Relaxed structures from a DFT study of CuH (P63mc)

They can include metastable forms and reference structures, such as a clean host or a free molecule. Learned potentials proposed many of the starting structures, and made any amorphous part.

A crystal (CuH), relaxed in rev-vdW-DF2:
{"group": "P6_3mc", "cell": {"a": 2.846, "c": 4.572}, "sites": [["Cu", "2b", "1/3", "2/3", 0.9976], ["H", "2b", "1/3", "2/3", 0.3774]]}
